Relaxed structures from a DFT study of interstitial Co inside the layer in free-standing monolayer 2H-WSe2

They can include metastable forms and reference structures, such as a clean host or a free molecule. Learned potentials proposed many of the starting structures, and made any amorphous part.

A slab (CoSe72W36, charge +1, net moment 2 μB), relaxed in r2SCAN+rVV10:
109
Lattice="19.7951 0 0 -9.8975 17.143 0 0 0 19" pbc="T T F"
Se 0.008 2.023 7.705
Se -6.491 13.28 7.705
Se 3.319 1.926 7.781
Se 6.614 1.913 7.778
Se 9.909 1.91 7.777
Se 13.205 1.899 7.797
Se 16.503 1.888 7.815
Se -1.66 4.778 7.79
Se 1.665 4.793 7.778
Se 4.964 4.773 7.772
Se 8.259 4.767 7.777
Se 11.55 4.763 7.779
Se 14.844 4.759 7.782
Se -3.298 7.619 7.772
Se -0.002 7.623 7.771
Se 3.295 7.622 7.772
Se 6.602 7.621 7.785
Se 9.897 7.628 7.797
Se 13.194 7.618 7.782
Se -4.939 10.458 7.79
Se -1.647 10.471 7.771
Se 1.642 10.471 7.779
Se 4.926 10.45 7.806
Se 8.238 10.489 7.833
Se 11.537 10.489 7.815
Se -3.264 13.33 7.778
Se 0.001 13.327 7.773
Se 3.266 13.325 7.806
Se 6.48 13.264 7.766
Se -4.919 16.196 7.781
Se -1.632 16.197 7.772
Se 1.654 16.192 7.785
Se 4.956 16.174 7.833
Se -8.208 16.213 7.856
Se 9.879 13.379 7.989
Se 8.279 16.151 7.989
W 3.359 0.034 9.448
W 6.624 0.003 9.444
W 9.904 0.007 9.446
W 1.652 2.894 9.45
W 4.965 2.876 9.444
W 8.261 2.864 9.443
W 11.55 2.861 9.449
W 0.004 5.732 9.444
W 3.316 5.729 9.442
W 6.608 5.715 9.446
W 9.903 5.713 9.449
W 13.196 5.713 9.447
W 16.485 5.728 9.447
W -1.65 8.57 9.441
W 1.643 8.568 9.444
W 14.854 8.554 9.447
W -3.282 11.422 9.444
W -0.006 11.423 9.444
W -4.915 14.268 9.45
W -1.627 14.291 9.442
W 16.456 0.022 9.519
W 0.051 0.323 9.486
W -1.631 2.877 9.467
W 14.852 2.867 9.461
W 4.935 8.544 9.455
W 8.237 8.564 9.468
W 11.559 8.57 9.461
W -6.571 11.434 9.467
W 3.269 11.411 9.464
W 6.541 11.406 9.501
W 9.897 11.382 9.519
W -7.942 14.167 9.486
W 4.901 14.247 9.501
W 1.619 14.287 9.455
W 3.288 17.136 9.468
W 7.908 14.088 9.596
Co 9.855 15.213 9.931
Se 3.324 1.937 11.112
Se 6.615 1.914 11.107
Se 9.902 1.911 11.113
Se 13.191 1.913 11.121
Se 16.491 1.942 11.146
Se -1.657 4.799 11.113
Se 1.669 4.801 11.109
Se 4.961 4.772 11.113
Se 8.256 4.761 11.113
Se 11.549 4.762 11.116
Se 14.842 4.774 11.12
Se -3.293 7.622 11.117
Se -0.005 7.625 11.113
Se 3.285 7.612 11.119
Se 6.592 7.6 11.125
Se 9.903 7.609 11.121
Se 13.206 7.609 11.12
Se 4.892 10.417 11.139
Se -4.919 10.45 11.113
Se -1.646 10.468 11.113
Se 1.623 10.46 11.121
Se 11.578 10.452 11.146
Se -3.255 13.33 11.109
Se -0.013 13.323 11.119
Se 3.22 13.312 11.139
Se -8.176 16.231 11.148
Se -4.908 16.195 11.112
Se -1.634 16.195 11.113
Se 1.631 16.193 11.125
Se 0.02 2.064 11.22
Se 8.22 10.438 11.158
Se 9.86 13.247 11.243
Se -6.45 13.27 11.22
Se 4.902 16.184 11.158
Se 8.155 16.201 11.244
Se 6.385 13.21 11.295

A slab (CoSe72W36, charge +1, net moment 4 μB), relaxed in r2SCAN+rVV10:
109
Lattice="19.7951 0 0 -9.8975 17.143 0 0 0 19" pbc="T T F"
Se 0.002 2.085 7.723
Se -6.435 13.244 7.711
Se 6.432 13.24 7.702
Se 3.307 1.924 7.837
Se 6.604 1.907 7.837
Se 9.899 1.909 7.832
Se 13.193 1.904 7.838
Se 16.492 1.918 7.838
Se -1.666 4.805 7.836
Se 1.668 4.808 7.835
Se 4.959 4.769 7.831
Se 8.252 4.762 7.832
Se 11.544 4.761 7.832
Se 14.838 4.767 7.83
Se -3.294 7.622 7.826
Se -0.001 7.629 7.828
Se 3.293 7.622 7.825
Se 6.597 7.612 7.83
Se 9.897 7.62 7.839
Se 13.197 7.612 7.83
Se -4.917 10.442 7.837
Se 4.914 10.44 7.837
Se -1.639 10.467 7.827
Se 1.636 10.467 7.827
Se 8.23 10.472 7.836
Se 11.561 10.473 7.837
Se -3.246 13.323 7.834
Se 0 13.324 7.825
Se 3.246 13.321 7.835
Se -4.924 16.181 7.836
Se -1.638 16.194 7.83
Se 1.64 16.193 7.83
Se 4.928 16.176 7.835
Se 9.904 13.341 7.899
Se -8.239 16.209 7.892
Se 8.253 16.209 7.895
W 3.341 0.021 9.5
W 9.899 0.006 9.5
W 16.454 0.017 9.5
W 0.015 0.4 9.5
W -1.634 2.899 9.5
W 1.636 2.904 9.5
W 4.955 2.872 9.5
W 8.253 2.861 9.5
W 11.544 2.86 9.5
W 14.844 2.869 9.5
W 0.001 5.74 9.5
W 3.317 5.736 9.5
W 6.605 5.714 9.5
W 9.898 5.712 9.5
W 13.191 5.713 9.5
W 16.478 5.735 9.5
W 4.938 8.546 9.5
W 14.856 8.547 9.5
W -1.647 8.571 9.5
W 1.645 8.571 9.5
W 8.235 8.571 9.5
W 11.559 8.57 9.5
W -6.552 11.428 9.5
W -3.271 11.415 9.5
W -0.001 11.422 9.5
W 3.269 11.413 9.5
W 6.547 11.429 9.5
W 9.895 11.381 9.5
W -7.858 14.106 9.5
W 7.848 14.086 9.5
W -4.911 14.241 9.5
W 4.915 14.237 9.5
W -1.62 14.288 9.5
W 1.62 14.288 9.5
Co 9.887 15.212 9.501
W -3.283 17.138 9.5
W 3.287 17.134 9.5
Se 9.904 13.34 11.102
Se -8.238 16.209 11.108
Se 8.253 16.21 11.105
Se 3.307 1.924 11.163
Se 6.604 1.907 11.162
Se 9.899 1.909 11.168
Se 13.193 1.904 11.162
Se 16.492 1.918 11.162
Se -1.666 4.805 11.163
Se 1.668 4.808 11.164
Se 4.959 4.77 11.169
Se 8.252 4.762 11.168
Se 11.544 4.761 11.168
Se 14.838 4.767 11.169
Se -3.294 7.622 11.174
Se -0.001 7.629 11.172
Se 3.293 7.622 11.174
Se 6.597 7.612 11.17
Se 9.897 7.62 11.16
Se 13.197 7.612 11.17
Se -4.917 10.442 11.162
Se 4.914 10.44 11.162
Se -1.639 10.467 11.172
Se 1.636 10.467 11.173
Se 8.23 10.472 11.164
Se 11.561 10.472 11.163
Se -3.246 13.323 11.165
Se 0 13.324 11.174
Se 3.246 13.321 11.164
Se -4.924 16.181 11.164
Se -1.638 16.194 11.169
Se 1.64 16.193 11.17
Se 4.928 16.176 11.165
Se 0.002 2.086 11.277
Se -6.435 13.244 11.289
Se 6.432 13.24 11.298

A slab (CoSe72W36, charge +1), relaxed in HSE06:
109
Lattice="19.7233 0 0 -9.8616 17.0809 0 0 0 19" pbc="T T F"
Se 0.013 2.122 7.718
Se 6.387 13.164 7.718
Se 8.128 16.185 7.724
Se 16.42 1.946 7.832
Se -6.441 13.209 7.774
Se 9.824 13.175 7.785
Se 4.882 16.124 7.832
Se -8.141 16.222 7.786
Se 3.318 1.943 7.856
Se 6.593 1.904 7.881
Se 9.865 1.901 7.881
Se 13.14 1.904 7.872
Se 8.226 4.741 7.883
Se 11.506 4.742 7.881
Se -1.659 4.811 7.863
Se 1.668 4.812 7.864
Se 4.946 4.761 7.874
Se 14.784 4.762 7.87
Se -3.284 7.605 7.876
Se -0.003 7.614 7.875
Se 3.278 7.598 7.874
Se 6.568 7.572 7.874
Se 9.866 7.574 7.881
Se 13.158 7.578 7.879
Se -4.905 10.41 7.885
Se -1.64 10.438 7.882
Se 1.624 10.432 7.876
Se 4.885 10.386 7.864
Se 8.195 10.391 7.856
Se 11.534 10.401 7.863
Se -3.249 13.279 7.885
Se -0.009 13.278 7.876
Se 3.223 13.267 7.863
Se -4.883 16.128 7.863
Se -1.627 16.133 7.879
Se 1.626 16.132 7.87
Co 9.84 15.196 8.968
W 0.034 0.366 9.416
W 7.919 14.024 9.416
W 3.35 0.033 9.504
W 9.867 0.005 9.546
W 16.393 0.026 9.456
W 8.229 2.849 9.547
W 11.507 2.847 9.543
W -1.63 2.89 9.494
W 1.643 2.903 9.505
W 4.943 2.868 9.534
W 14.797 2.86 9.523
W -3.301 5.716 9.538
W 0.003 5.723 9.533
W 3.305 5.716 9.541
W 6.582 5.69 9.546
W 9.867 5.685 9.547
W 13.148 5.688 9.545
W -1.644 8.546 9.548
W 1.639 8.544 9.546
W 4.921 8.516 9.541
W 8.207 8.521 9.534
W 11.518 8.526 9.54
W 14.799 8.523 9.548
W 9.866 11.318 9.504
W -6.55 11.38 9.533
W -3.273 11.38 9.549
W -0.004 11.386 9.548
W 3.265 11.372 9.533
W 6.527 11.362 9.505
W -7.944 14.077 9.504
W -4.911 14.218 9.533
W -1.624 14.239 9.548
W 1.619 14.236 9.538
W 4.901 14.203 9.494
W -3.268 17.079 9.54
W 3.279 17.072 9.523
Se 8.282 16.096 10.947
Se 9.842 13.282 11.045
Se -8.224 16.153 11.045
Se 3.29 1.915 11.175
Se 6.579 1.902 11.201
Se 9.87 1.9 11.211
Se 13.161 1.892 11.189
Se 16.453 1.888 11.153
Se 0.005 2.02 11.233
Se 8.225 4.742 11.212
Se 11.509 4.738 11.211
Se 14.795 4.741 11.203
Se -1.652 4.767 11.183
Se 1.656 4.777 11.192
Se 4.939 4.751 11.209
Se -3.283 7.593 11.215
Se -0.001 7.599 11.211
Se 3.282 7.596 11.214
Se 6.574 7.583 11.209
Se 9.862 7.587 11.201
Se 13.151 7.581 11.212
Se -4.919 10.419 11.204
Se -1.64 10.437 11.217
Se 1.638 10.438 11.211
Se 4.91 10.413 11.192
Se 8.206 10.429 11.174
Se 11.506 10.428 11.191
Se 6.473 13.222 11.233
Se -3.263 13.286 11.205
Se 0.001 13.283 11.215
Se 3.265 13.283 11.183
Se -4.921 16.138 11.191
Se -1.632 16.137 11.212
Se 1.649 16.134 11.203
Se 4.949 16.124 11.153
Se -6.479 13.231 11.282

A slab (CoSe72W36, charge +1, net moment 4 μB), relaxed in HSE06:
109
Lattice="19.7233 0 0 -9.8616 17.0809 0 0 0 19" pbc="T T F"
Se 0.003 2.085 7.731
Se -6.406 13.193 7.722
Se 6.398 13.185 7.71
Se 3.298 1.921 7.841
Se 6.582 1.9 7.841
Se 9.863 1.901 7.835
Se 13.145 1.896 7.842
Se 16.43 1.912 7.842
Se 8.223 4.743 7.835
Se 11.502 4.743 7.835
Se 14.784 4.75 7.834
Se -1.66 4.789 7.839
Se 1.661 4.793 7.837
Se 4.941 4.753 7.834
Se -3.282 7.593 7.829
Se -0.002 7.6 7.831
Se 3.279 7.593 7.829
Se 6.571 7.582 7.833
Se 9.86 7.59 7.843
Se 13.15 7.582 7.833
Se -4.898 10.401 7.84
Se -1.634 10.428 7.831
Se 1.628 10.427 7.83
Se 4.891 10.397 7.839
Se 8.196 10.428 7.839
Se 11.519 10.429 7.841
Se -3.232 13.271 7.836
Se -0.001 13.274 7.829
Se 3.229 13.269 7.837
Se -4.901 16.122 7.839
Se -1.63 16.134 7.834
Se 1.632 16.132 7.833
Se 4.905 16.116 7.838
Se 9.871 13.279 7.901
Se -8.199 16.155 7.896
Se 8.218 16.156 7.899
W 3.337 0.023 9.5
W 9.863 0.005 9.5
W 16.386 0.017 9.5
W 0.02 0.398 9.5
W 8.224 2.849 9.5
W 11.502 2.849 9.5
W -1.631 2.891 9.5
W 1.634 2.9 9.5
W 4.938 2.863 9.5
W 14.79 2.859 9.5
W 0.001 5.719 9.5
W 3.304 5.715 9.5
W 6.581 5.692 9.5
W 9.862 5.69 9.5
W 13.143 5.69 9.5
W 16.419 5.713 9.5
W -1.642 8.539 9.5
W 1.638 8.538 9.5
W 4.917 8.512 9.5
W 8.202 8.536 9.5
W 11.518 8.536 9.5
W 14.802 8.514 9.5
W 9.857 11.331 9.5
W -6.526 11.38 9.5
W -3.26 11.372 9.5
W -0.002 11.379 9.5
W 3.255 11.368 9.5
W 6.517 11.376 9.5
W 7.819 14.023 9.5
W -7.836 14.055 9.5
W -4.884 14.191 9.5
W -1.614 14.234 9.5
W 1.612 14.234 9.5
W 4.886 14.186 9.5
Co 9.845 15.158 9.5
W -3.269 17.075 9.5
W 3.273 17.069 9.5
Se 9.871 13.279 11.099
Se -8.199 16.155 11.105
Se 8.218 16.156 11.101
Se 3.298 1.921 11.159
Se 6.582 1.9 11.159
Se 9.863 1.901 11.165
Se 13.145 1.896 11.158
Se 16.43 1.912 11.158
Se 8.223 4.743 11.165
Se 11.502 4.743 11.165
Se 14.784 4.75 11.166
Se -1.66 4.789 11.161
Se 1.661 4.793 11.163
Se 4.941 4.753 11.166
Se -3.282 7.593 11.171
Se -0.002 7.6 11.169
Se 3.279 7.593 11.171
Se 6.571 7.582 11.167
Se 9.86 7.59 11.157
Se 13.15 7.582 11.167
Se -4.898 10.401 11.16
Se -1.634 10.428 11.169
Se 1.628 10.427 11.17
Se 4.891 10.397 11.161
Se 8.196 10.428 11.161
Se 11.519 10.429 11.159
Se -3.232 13.271 11.164
Se -0.001 13.274 11.171
Se 3.229 13.269 11.163
Se -4.901 16.122 11.161
Se -1.63 16.134 11.166
Se 1.632 16.132 11.167
Se 4.905 16.116 11.162
Se 0.003 2.085 11.269
Se -6.406 13.193 11.279
Se 6.398 13.185 11.29

A slab (CoSe72W36, net moment 1 μB), relaxed in HSE06:
109
Lattice="19.7233 0 0 -9.8616 17.0809 0 0 0 19" pbc="T T F"
Se 0.22 2.025 7.695
Se 16.214 2.023 7.695
Se 8.215 15.877 7.695
Se -1.644 4.937 7.782
Se -8.051 16.035 7.782
Se 4.763 16.034 7.782
Se 3.37 1.9 7.903
Se 13.065 1.9 7.903
Se 1.687 4.815 7.903
Se 14.748 4.815 7.902
Se -3.304 7.652 7.935
Se 0.015 7.652 7.935
Se -6.53 13.24 7.935
Se 3.241 13.24 7.935
Se 6.534 13.211 7.903
Se 9.9 13.211 7.902
Se -4.87 16.115 7.935
Se 1.582 16.115 7.935
Se 6.6 1.9 7.959
Se 9.835 1.9 7.959
Se 8.217 4.749 7.979
Se 4.953 4.757 7.962
Se 11.482 4.757 7.962
Se 3.302 7.612 7.959
Se 6.578 7.588 7.979
Se 9.856 7.588 7.979
Se 13.133 7.612 7.959
Se -4.924 10.442 7.959
Se 1.636 10.442 7.959
Se 4.919 10.414 7.959
Se 8.217 10.411 7.962
Se 11.516 10.414 7.959
Se -1.644 10.455 7.957
Se -3.272 13.275 7.957
Se -0.016 13.275 7.957
Se -1.644 16.123 7.959
Co 18.08 0.948 8.299
W -1.644 3.068 9.376
W -9.67 16.969 9.375
W 6.382 16.969 9.375
W 1.709 2.884 9.519
W 14.726 2.884 9.519
W 8.218 14.157 9.519
W 6.59 0.001 9.62
W 9.845 0.001 9.62
W 4.952 2.844 9.609
W 8.217 2.849 9.637
W 11.483 2.844 9.609
W -3.28 5.725 9.552
W -0.008 5.725 9.552
W 3.295 5.713 9.609
W 6.578 5.695 9.64
W 9.857 5.695 9.64
W 13.14 5.713 9.609
W 4.932 8.538 9.637
W 8.217 8.535 9.64
W 11.502 8.538 9.637
W -1.644 8.558 9.607
W 1.652 8.553 9.62
W 14.783 8.553 9.62
W -3.285 11.388 9.627
W -0.004 11.388 9.627
W 3.28 11.372 9.62
W 6.561 11.369 9.609
W 9.874 11.369 9.609
W 13.155 11.372 9.62
W -8.187 14.224 9.552
W -4.915 14.224 9.607
W -1.644 14.23 9.627
W 1.627 14.224 9.607
W 4.898 14.224 9.552
W -6.551 17.057 9.552
W 3.262 17.057 9.552
Se -0.039 1.875 10.985
Se 16.473 1.875 10.985
Se 8.217 16.175 10.985
Se 3.266 1.888 11.221
Se 13.168 1.888 11.221
Se 1.625 4.731 11.221
Se 14.809 4.731 11.221
Se -1.644 4.762 11.221
Se 6.576 13.306 11.221
Se 9.859 13.306 11.221
Se -8.203 16.122 11.221
Se 4.914 16.122 11.221
Se 6.571 1.894 11.291
Se 9.864 1.894 11.291
Se 4.92 4.738 11.282
Se 8.217 4.743 11.305
Se 11.515 4.738 11.282
Se -3.287 7.584 11.256
Se -0.002 7.584 11.256
Se 3.282 7.59 11.291
Se 6.573 7.591 11.305
Se 9.862 7.591 11.305
Se 13.152 7.59 11.291
Se -4.929 10.439 11.291
Se -1.644 10.435 11.288
Se 1.64 10.439 11.291
Se 4.929 10.442 11.291
Se 8.218 10.45 11.282
Se 11.506 10.442 11.291
Se -6.58 13.288 11.256
Se -3.29 13.286 11.288
Se 0.002 13.286 11.288
Se 3.292 13.288 11.256
Se -4.937 16.134 11.256
Se -1.644 16.128 11.291
Se 1.649 16.134 11.256

A slab (CoSe72W36, net moment 3 μB), relaxed in HSE06:
109
Lattice="19.7233 0 0 -9.8616 17.0809 0 0 0 19" pbc="T T F"
Se 7.926 15.655 7.514
Se 16.283 2.027 7.866
Se 0.223 2.084 7.925
Co 18.172 0.669 7.993
Se -1.625 4.841 8.004
Se 6.488 13.153 8.043
Se 9.903 13.227 8.023
Se -8.135 16.132 8.016
Se 4.792 16.072 7.97
Se 3.364 1.916 8.128
Se 6.594 1.909 8.147
Se 9.839 1.901 8.128
Se 13.082 1.901 8.061
Se 1.708 4.804 8.116
Se 11.482 4.754 8.116
Se 14.756 4.797 8.055
Se -3.288 7.626 8.082
Se 0.019 7.619 8.108
Se 3.303 7.6 8.147
Se 9.854 7.585 8.132
Se 13.137 7.605 8.102
Se -4.923 10.442 8.098
Se -1.641 10.446 8.112
Se 1.635 10.427 8.129
Se 4.907 10.396 8.127
Se 8.209 10.403 8.111
Se 11.514 10.418 8.093
Se 3.233 13.24 8.087
Se -6.544 13.277 8.083
Se -3.277 13.285 8.112
Se -0.018 13.275 8.117
Se -4.892 16.139 8.111
Se -1.647 16.132 8.128
Se 1.591 16.118 8.096
Se 8.215 4.749 8.153
Se 4.956 4.757 8.159
Se 6.574 7.583 8.156
W 6.466 17.045 9.52
W -1.626 2.905 9.572
W 8.189 14.171 9.593
W 0.19 0.058 9.693
W 14.758 2.866 9.681
W -3.286 5.703 9.708
W 0.004 5.705 9.743
W 9.868 11.38 9.738
W -8.215 14.25 9.696
W 4.9 14.217 9.694
W 3.267 17.071 9.716
W 6.589 0.003 9.797
W 9.855 0 9.786
W 11.498 2.848 9.768
W 1.706 2.893 9.765
W 4.96 2.855 9.815
W 8.227 2.851 9.813
W 3.309 5.716 9.814
W 6.586 5.698 9.826
W 9.866 5.697 9.801
W 13.144 5.705 9.757
W -4.933 8.545 9.759
W -1.644 8.544 9.764
W 1.646 8.542 9.798
W 4.931 8.537 9.818
W 8.223 8.538 9.8
W 11.506 8.543 9.777
W -6.572 11.383 9.752
W -3.288 11.387 9.772
W -0.006 11.384 9.786
W 3.277 11.374 9.785
W 6.555 11.351 9.771
W -4.921 14.236 9.765
W -1.646 14.23 9.786
W 1.629 14.225 9.767
W -6.545 17.072 9.761
Se 8.226 16.162 11.121
Se 16.463 1.852 11.202
Se -0.024 1.95 11.317
Se -1.66 4.703 11.345
Se 6.589 13.316 11.347
Se 9.827 13.327 11.332
Se 4.959 16.13 11.33
Se 3.293 1.89 11.443
Se 13.179 1.89 11.384
Se 11.527 4.741 11.44
Se 14.809 4.725 11.376
Se 1.637 4.761 11.441
Se -3.291 7.572 11.405
Se -0.017 7.578 11.432
Se 13.157 7.593 11.429
Se -4.938 10.438 11.425
Se -1.654 10.43 11.439
Se 8.233 10.459 11.434
Se 11.504 10.457 11.421
Se -6.601 13.294 11.392
Se -3.297 13.28 11.439
Se 0 13.284 11.446
Se 3.298 13.297 11.414
Se -8.194 16.112 11.42
Se -4.925 16.123 11.44
Se 1.661 16.132 11.42
Se 6.592 1.892 11.476
Se 9.882 1.894 11.455
Se 4.94 4.75 11.486
Se 8.237 4.747 11.479
Se 3.283 7.604 11.48
Se 6.587 7.603 11.48
Se 9.877 7.6 11.458
Se 1.635 10.442 11.456
Se 4.926 10.449 11.463
Se -1.636 16.124 11.456

A slab (CoSe72W36, charge -1), relaxed in r2SCAN+rVV10:
109
Lattice="19.7951 0 0 -9.8975 17.143 0 0 0 19" pbc="T T F"
Se 9.898 13.173 7.721
Se -8.106 16.272 7.721
Se 8.108 16.271 7.721
Se 0.001 2.072 7.813
Se -6.453 13.25 7.812
Se 6.454 13.25 7.812
Se 6.61 1.912 7.937
Se 9.898 1.907 7.945
Se 13.186 1.912 7.936
Se 3.317 1.952 7.906
Se 16.479 1.952 7.906
Se -1.66 4.814 7.927
Se 1.661 4.814 7.927
Se 4.956 4.778 7.936
Se 8.25 4.762 7.945
Se 11.546 4.762 7.945
Se 14.841 4.778 7.936
Se -3.29 7.624 7.94
Se 0.001 7.634 7.941
Se 3.291 7.624 7.94
Se 6.588 7.606 7.936
Se 9.898 7.607 7.936
Se 13.208 7.606 7.936
Se -4.908 10.441 7.926
Se 4.91 10.441 7.926
Se 8.217 10.438 7.905
Se 11.579 10.438 7.905
Se -1.636 10.469 7.94
Se 1.637 10.469 7.941
Se -3.248 13.317 7.926
Se 0.001 13.324 7.939
Se 3.249 13.317 7.926
Se -4.898 16.184 7.905
Se -1.632 16.189 7.936
Se 1.633 16.189 7.935
Se 4.899 16.183 7.905
Co 9.899 15.239 8.704
W 3.339 0.022 9.532
W 16.457 0.022 9.532
W 0.001 0.232 9.457
W 9.899 11.385 9.531
W -8.046 14.17 9.456
W 8.047 14.17 9.456
W 9.898 0.001 9.609
W -1.639 2.898 9.567
W 1.64 2.899 9.567
W 4.953 2.873 9.592
W 8.251 2.859 9.608
W 11.546 2.859 9.608
W 14.843 2.873 9.592
W -3.306 5.73 9.605
W 0.001 5.736 9.601
W 3.307 5.73 9.605
W 6.599 5.715 9.609
W 9.898 5.713 9.608
W 13.197 5.714 9.609
W -4.938 8.558 9.605
W -1.645 8.574 9.612
W 1.646 8.574 9.613
W 4.94 8.558 9.605
W 8.237 8.561 9.592
W 11.559 8.561 9.592
W -6.557 11.417 9.565
W -3.28 11.418 9.6
W 0.001 11.425 9.612
W 3.281 11.418 9.6
W 6.558 11.417 9.566
W -4.917 14.257 9.565
W -1.632 14.285 9.604
W 1.633 14.285 9.604
W 4.918 14.257 9.565
W -3.283 17.139 9.592
W 3.284 17.139 9.592
Se 9.898 13.355 11.072
Se -8.265 16.18 11.073
Se 8.266 16.18 11.073
Se 3.289 1.895 11.224
Se 16.507 1.895 11.224
Se 8.252 10.492 11.223
Se 11.545 10.491 11.224
Se -4.961 16.187 11.224
Se 4.963 16.187 11.224
Se 6.592 1.901 11.261
Se 9.898 1.906 11.275
Se 13.204 1.901 11.261
Se 0 1.967 11.275
Se -1.653 4.773 11.259
Se 1.654 4.773 11.259
Se 4.949 4.762 11.272
Se 8.249 4.762 11.275
Se 11.547 4.762 11.275
Se 14.847 4.761 11.271
Se -3.296 7.621 11.278
Se 0 7.622 11.279
Se 3.297 7.621 11.279
Se 6.599 7.621 11.271
Se 9.898 7.629 11.261
Se 13.197 7.621 11.271
Se -4.941 10.468 11.258
Se -1.647 10.475 11.279
Se 1.648 10.476 11.279
Se 4.942 10.468 11.258
Se -6.544 13.303 11.274
Se -3.287 13.332 11.258
Se 0.001 13.331 11.278
Se 3.288 13.332 11.258
Se 6.545 13.303 11.274
Se -1.65 16.191 11.271
Se 1.651 16.191 11.271

A slab (CoSe72W36, charge -1, net moment 2 μB), relaxed in r2SCAN+rVV10:
109
Lattice="19.7951 0 0 -9.8975 17.143 0 0 0 19" pbc="T T F"
Se 9.882 13.106 7.712
Se -8.065 16.326 7.707
Se 8.059 16.314 7.702
Se 0.003 2.095 7.772
Se -6.44 13.238 7.764
Se 6.44 13.233 7.769
Se 6.617 1.914 7.95
Se 13.179 1.914 7.946
Se 3.336 1.97 7.903
Se 16.462 1.97 7.899
Se -1.664 4.819 7.933
Se 1.666 4.82 7.934
Se 14.834 4.782 7.95
Se -3.291 7.624 7.948
Se 0.001 7.635 7.95
Se 13.207 7.601 7.949
Se -4.906 10.435 7.926
Se 4.906 10.433 7.931
Se 8.211 10.412 7.905
Se 11.583 10.415 7.902
Se -1.634 10.466 7.946
Se 1.635 10.466 7.948
Se -3.244 13.315 7.925
Se -0.001 13.321 7.945
Se 3.244 13.315 7.93
Se -4.879 16.187 7.898
Se -1.629 16.189 7.948
Se 1.628 16.189 7.948
Se 4.877 16.186 7.897
Se 9.897 1.908 7.967
Se 4.962 4.781 7.952
Se 8.251 4.76 7.968
Se 11.543 4.76 7.967
Se 3.293 7.623 7.951
Se 6.589 7.598 7.952
Se 9.898 7.597 7.953
Co 9.898 15.238 8.373
W -0.016 0.25 9.399
W -8.027 14.169 9.401
W 8.018 14.183 9.401
W 3.355 0.034 9.523
W 16.439 0.033 9.52
W -6.561 11.429 9.55
W 9.896 11.362 9.525
W -4.934 14.249 9.548
W 9.897 -0.002 9.624
W 13.179 -0.001 9.598
W -1.628 2.887 9.555
W 1.636 2.888 9.557
W 4.961 2.874 9.604
W 8.248 2.858 9.63
W 11.549 2.856 9.628
W 14.834 2.873 9.6
W -3.309 5.733 9.615
W 0 5.735 9.606
W 3.311 5.73 9.617
W 6.601 5.713 9.63
W 9.897 5.711 9.631
W 13.195 5.715 9.627
W -4.938 8.559 9.613
W -1.648 8.573 9.62
W 1.648 8.572 9.622
W 4.941 8.555 9.617
W 8.238 8.553 9.606
W 11.559 8.558 9.604
W -3.281 11.417 9.6
W -0.001 11.425 9.619
W 3.281 11.417 9.603
W 6.564 11.424 9.555
W 4.936 14.247 9.552
W -1.633 14.28 9.611
W 1.629 14.28 9.612
W -3.283 17.139 9.6
Se 9.893 13.39 10.995
Se -8.292 16.174 11.003
Se 8.275 16.179 11.018
Se 3.284 1.891 11.223
Se 16.511 1.895 11.221
Se 8.25 10.498 11.224
Se 11.548 10.5 11.223
Se -6.571 13.315 11.246
Se 6.571 13.312 11.25
Se -4.968 16.176 11.22
Se 4.965 16.178 11.219
Se 0.003 1.94 11.25
Se 6.589 1.894 11.278
Se 9.899 1.902 11.293
Se 13.209 1.895 11.276
Se -1.652 4.76 11.255
Se 1.651 4.76 11.257
Se 4.946 4.759 11.288
Se 8.248 4.76 11.298
Se 11.549 4.76 11.295
Se 14.85 4.759 11.283
Se -3.296 7.623 11.289
Se -0.001 7.619 11.286
Se 3.296 7.621 11.291
Se 6.598 7.622 11.289
Se 9.9 7.63 11.279
Se 13.199 7.625 11.285
Se -4.95 10.479 11.253
Se -1.651 10.477 11.284
Se 1.649 10.477 11.285
Se 4.95 10.477 11.257
Se -3.303 13.333 11.251
Se -0.002 13.328 11.287
Se 3.301 13.335 11.252
Se -1.654 16.184 11.28
Se 1.654 16.186 11.279
